Relaxed structures: In0.875Ga0.125As/GaAs0.6875Sb0.3125 on In0.375Al0.625As(001)

Each layer is strained to the substrate's lattice, and an alloy is one quasirandom cell.

Bulk GaAs0.6875Sb0.3125, strained in its (001) plane (11 As, 16 Ga and 5 Sb atoms), relaxed in r2SCAN+rVV10:
32
Lattice="8.235 0 0 0 8.235 0 0 0 11.5375" pbc="T T T"
Ga 0.11 0.091 0.741
Ga 0.006 4.033 0.798
Ga 3.997 8.233 0.83
Ga 4.119 4.111 0.881
Sb 6.19 0.011 2.228
As 2.045 4.101 2.239
As 6.194 4.096 2.246
As 2.033 0.016 2.252
Ga 2.056 2.052 3.636
Ga 2.04 6.182 3.617
Ga 6.175 2.139 3.726
Ga 6.19 6.087 3.701
As 0.027 2.061 5.048
As 4.087 2.061 5.046
As 0.026 6.172 5.048
As 4.088 6.171 5.046
Ga 0.006 0.001 6.441
Ga 0.097 4.117 6.393
Ga 4.015 4.102 6.412
Ga 4.113 0.015 6.458
As 2.044 0.016 7.85
As 6.193 0.027 7.851
As 2.041 4.098 7.851
Sb 6.188 4.106 7.868
Ga 2.054 6.163 9.184
Ga 1.981 2.068 9.276
Ga 6.177 6.285 9.292
Ga 6.273 1.968 9.379
As 0.043 2.06 10.816
Sb 4.094 2.056 10.82
Sb 0.034 6.179 10.812
Sb 4.081 6.173 10.814

A superlattice of the two layers (42 As, 27 Ga, 21 In and 6 Sb atoms), relaxed in r2SCAN:
96
Lattice="8.235 0 0 0 8.235 0 0 0 36.0702" pbc="T T T"
In 0.004 0.001 0.703
Ga 4.092 4.12 0.733
In 4.113 8.223 0.693
In 0.029 4.111 0.768
As 6.073 4.116 2.2
As 2.06 0.01 2.3
As 6.174 -0.001 2.279
As 2.166 4.107 2.263
In 6.153 2.078 3.845
In 6.156 6.155 3.838
In 2.08 2.067 3.907
In 2.074 6.168 3.864
As 8.224 6.168 5.429
As 4.146 2.055 5.501
As 8.206 2.063 5.465
As 4.125 6.179 5.458
In 4.144 4.138 7.064
In 8.206 4.134 7.055
In 4.143 8.213 7.072
In 8.203 8.214 7.064
As 2.064 0.002 8.628
As 2.056 4.116 8.604
As 6.176 4.212 8.705
As 6.162 8.134 8.728
In 2.085 2.074 10.209
In 6.156 2.067 10.204
In 2.079 6.161 10.204
Ga 6.16 6.16 10.204
As 4.217 6.091 11.74
As 8.136 6.181 11.653
As 0 2.046 11.751
As 4.125 2.146 11.843
Ga 4.154 4.142 13.269
In 8.203 4.14 13.276
In 4.138 8.209 13.305
In 8.214 8.205 13.305
As 2.16 4.149 14.708
As 6.078 4.125 14.802
As 2.058 8.214 14.875
As 6.176 8.23 14.921
In 2.082 2.123 16.366
In 2.078 6.119 16.416
In 6.153 2.092 16.454
In 6.157 6.145 16.467
As 0.031 2.111 18.009
As 4.084 2.091 18.05
As 0.022 6.131 18.029
As 4.094 6.146 18.067
Ga 0.085 0.006 19.326
Ga 4.024 0.004 19.363
Ga 0.009 4.118 19.467
Ga 4.108 4.116 19.475
As 2.049 0 20.806
Sb 6.179 0.001 20.831
As 2.058 4.12 20.869
As 6.175 4.117 20.869
Ga 2.055 2.04 22.22
Ga 2.062 6.198 22.233
Ga 6.177 2.139 22.323
Ga 6.17 6.095 22.331
As 0.03 2.058 23.65
As 4.084 2.058 23.652
As 0.03 6.18 23.654
As 4.085 6.18 23.691
Ga 0.097 4.118 25.003
Ga 4.014 4.096 25.04
Ga 0.007 0.003 25.056
Ga 4.111 0.026 25.088
As 2.04 0.019 26.476
As 6.198 0.029 26.476
As 2.034 4.098 26.479
Sb 6.194 4.105 26.5
Ga 2.05 6.168 27.819
Ga 1.98 2.066 27.91
Ga 6.182 6.292 27.928
Ga 6.283 1.96 28.015
Sb 4.08 6.183 29.449
As 0.048 2.045 29.466
Sb 4.096 2.047 29.453
Sb 0.036 6.194 29.463
Ga 3.987 0 31.023
Ga 0.117 0.094 30.972
Ga 0.005 4.03 30.963
Ga 4.122 4.111 31.039
Sb 6.168 0.013 32.442
As 2.048 4.097 32.393
As 6.194 4.094 32.403
As 2.054 0.017 32.497
Ga 2.053 6.132 33.823
Ga 2.077 2.1 33.854
Ga 6.155 2.165 33.918
Ga 6.181 6.061 33.885
As 0.015 2.088 35.209
As 0.017 6.141 35.213
As 4.099 2.173 35.298
As 4.101 6.055 35.258
